Relaxed structures: Fd-3m Ca2Ta2O7(100) on Pbca ZnAs(100)

1 cell of Ca2Ta2O7(100) on 1 of ZnAs(100), with [01-1] along [010]; the film is strained by +2.3% and −2.0% in the plane and −0.1% along its normal. The learned potential PET-MAD placed the film on the substrate, for up to three pairs of terminations. DFT then relaxed up to 6 Å on each side of the interface, with the rest of the substrate held and the rest of the film rigid, and the same atoms of each slab alone.

The interface (32 As, 14 Ca, 49 O, 14 Ta and 32 Zn atoms), relaxed in r2SCAN+rVV10:
141
Lattice="7.2148 0 0 0 7.5307 0 0 0 56" pbc="T T F"
As 6.649 0.799 6.617
As 4.177 4.56 6.612
Zn 0.923 2.309 7.716
Zn 2.693 6.079 7.708
Zn 4.716 1.163 8.027
Zn 6.116 4.926 8.017
As 3.153 3.084 8.289
As 0.464 6.848 8.289
As 6.699 3.058 9.673
As 4.129 6.817 9.672
Zn 0.83 0.99 10.299
Zn 2.783 4.752 10.296
Zn 4.444 2.757 10.629
Zn 6.385 6.522 10.627
As 3.075 0.784 11.263
As 0.539 4.55 11.262
As 6.681 0.765 12.502
As 4.141 4.53 12.502
Zn 0.836 2.761 13.059
Zn 2.771 6.526 13.059
Zn 4.444 1.005 13.499
Zn 6.379 4.77 13.499
As 3.074 3.001 14.056
As 0.534 6.766 14.056
As 6.681 3.001 15.332
As 4.141 6.766 15.332
Zn 0.836 1.005 15.889
Zn 2.771 4.77 15.889
Zn 4.444 2.761 16.33
Zn 6.379 6.526 16.33
As 3.074 0.765 16.887
As 0.534 4.53 16.887
As 6.681 0.765 18.163
As 4.141 4.53 18.163
Zn 0.836 2.761 18.72
Zn 2.771 6.526 18.72
Zn 4.444 1.005 19.16
Zn 6.379 4.77 19.16
As 3.074 3.001 19.717
As 0.534 6.766 19.717
As 6.681 3.001 20.993
As 4.141 6.766 20.993
Zn 0.836 1.005 21.55
Zn 2.771 4.77 21.55
Zn 4.444 2.761 21.991
Zn 6.379 6.526 21.991
As 3.074 0.765 22.548
As 0.534 4.53 22.548
As 6.692 0.743 23.828
As 4.137 4.567 23.782
Zn 0.761 2.765 24.381
Zn 2.734 6.524 24.433
Zn 4.426 0.939 24.765
Zn 6.369 4.79 24.819
As 3.027 3.049 25.279
As 0.499 6.771 25.448
As 6.779 3.094 26.698
As 4.132 6.699 26.716
Zn 2.446 4.886 27.04
Zn 4.505 2.494 27.138
Zn 0.67 0.975 27.263
Zn 6.341 6.277 27.875
As 3.132 0.828 28.18
As 0.558 4.442 28.488
O 6.502 0.488 28.874
Ta 5.072 0.822 30.183
Ca 1.272 1.128 30.443
O 4.784 6.819 31.005
O 3.734 1.994 31.083
O 6.382 1.568 31.327
O 6.255 4.442 31.531
O 1.451 6.997 31.625
O 1.43 2.875 32.033
Ta 6.755 3.105 32.582
Ca 6.783 6.481 32.655
Ta 3.189 2.673 32.818
Ca 3.186 6.492 32.824
O 5 2.824 33.458
O 2.886 1.23 33.921
O 2.827 4.288 33.864
O 0.042 1.406 34.008
O 0.009 4.318 34.045
O 5.04 6.572 34.084
O 1.446 6.556 34.659
Ta 1.332 0.9 35.259
Ca 5.07 0.923 35.303
Ta 1.44 4.672 35.318
Ca 5.074 4.705 35.33
O 1.44 2.807 35.98
O 0.038 0.48 36.594
O 2.839 0.488 36.601
O 5.048 2.806 36.566
O 0.041 5.125 36.602
O 2.849 5.135 36.593
O 5.048 6.577 37.166
Ca 3.246 2.811 37.895
Ca 6.852 2.805 37.893
Ta 3.243 6.574 37.894
Ta 6.851 6.572 37.892
O 1.441 6.575 38.622
O 3.645 0.483 39.192
O 6.446 0.484 39.187
O 1.441 2.806 39.224
O 3.647 5.126 39.186
O 6.454 5.132 39.193
O 5.05 2.806 39.808
Ca 1.441 0.924 40.496
Ta 5.05 0.925 40.496
Ca 1.441 4.688 40.497
Ta 5.049 4.691 40.494
O 5.047 6.572 41.184
O 3.648 1.36 41.805
O 6.456 1.369 41.797
O 3.645 4.246 41.798
O 6.446 4.253 41.805
O 1.44 6.572 41.769
O 1.44 2.811 42.369
Ta 6.85 2.823 43.067
Ta 3.253 2.918 43.12
Ca 3.24 6.582 43.125
Ca 6.829 6.575 43.077
O 5.06 2.796 43.795
O 2.776 4.294 44.283
O 7.203 4.31 44.317
O 5.056 6.606 44.413
O 2.95 1.346 44.484
O 7.212 1.436 44.562
O 1.395 6.714 45.019
Ta 1.542 1.091 45.648
Ca 5.105 0.993 45.691
Ca 5.129 4.726 45.748
Ta 1.224 4.833 45.71
O 1.465 2.891 46.326
O 2.937 5.171 46.736
O 4.64 2.815 46.829
O 7.185 5.206 46.91
O 2.015 0.516 47.465
O 4.84 7.093 47.569
Ta 3.188 6.54 47.991
Ca 3.075 3.243 48.089
O 3.15 5.414 49.398

The strained slab of Fd-3m Ca2Ta2O7(100) alone (14 Ca, 49 O and 14 Ta atoms), relaxed in r2SCAN+rVV10:
77
Lattice="7.2148 0 0 0 7.5307 0 0 0 33.6" pbc="T T F"
O 6.231 0.974 6.598
Ca 1.094 1.101 7.911
Ta 5.095 0.92 7.997
O 3.622 2.109 8.545
O 4.672 6.788 8.539
O 6.193 4.264 9.08
O 1.393 6.999 9.122
O 6.385 1.3 9.27
O 1.348 2.816 9.598
Ca 6.693 6.4 10.119
Ta 6.713 3.048 10.27
Ca 3.126 6.485 10.35
Ta 3.113 2.681 10.358
O 4.911 2.81 11.068
O 2.748 4.278 11.404
O 2.824 1.223 11.45
O 7.181 4.334 11.638
O 4.999 6.558 11.632
O 0 1.466 11.71
O 1.435 6.546 12.243
Ta 1.335 0.865 12.851
Ca 5.062 0.924 12.864
Ta 1.427 4.652 12.922
Ca 5.051 4.718 12.923
O 1.433 2.807 13.573
O 0.032 0.48 14.187
O 2.833 0.488 14.194
O 5.042 2.806 14.159
O 0.035 5.126 14.194
O 2.843 5.135 14.186
O 5.042 6.577 14.759
Ca 3.24 2.811 15.488
Ca 6.846 2.805 15.486
Ta 3.237 6.574 15.487
Ta 6.845 6.572 15.485
O 1.435 6.575 16.215
O 3.639 0.483 16.785
O 6.44 0.484 16.78
O 1.435 2.806 16.816
O 3.641 5.126 16.779
O 6.448 5.132 16.785
O 5.044 2.807 17.401
Ca 1.435 0.924 18.089
Ta 5.044 0.925 18.089
Ca 1.435 4.688 18.089
Ta 5.043 4.691 18.087
O 5.041 6.573 18.776
O 3.642 1.36 19.398
O 6.45 1.37 19.39
O 3.639 4.246 19.391
O 6.44 4.253 19.398
O 1.434 6.572 19.362
O 1.434 2.811 19.962
Ta 6.844 2.823 20.66
Ta 3.246 2.918 20.713
Ca 3.234 6.582 20.718
Ca 6.822 6.576 20.67
O 5.054 2.796 21.388
O 2.77 4.294 21.876
O 7.197 4.31 21.91
O 5.05 6.606 22.006
O 2.944 1.346 22.077
O 7.206 1.437 22.155
O 1.389 6.714 22.611
Ta 1.536 1.091 23.241
Ca 5.098 0.993 23.284
Ca 5.123 4.726 23.341
Ta 1.218 4.833 23.303
O 1.459 2.891 23.919
O 2.931 5.172 24.329
O 4.634 2.815 24.422
O 7.179 5.206 24.502
O 2.009 0.517 25.058
O 4.834 7.093 25.162
Ta 3.182 6.54 25.584
Ca 3.068 3.244 25.682
O 3.143 5.414 26.991
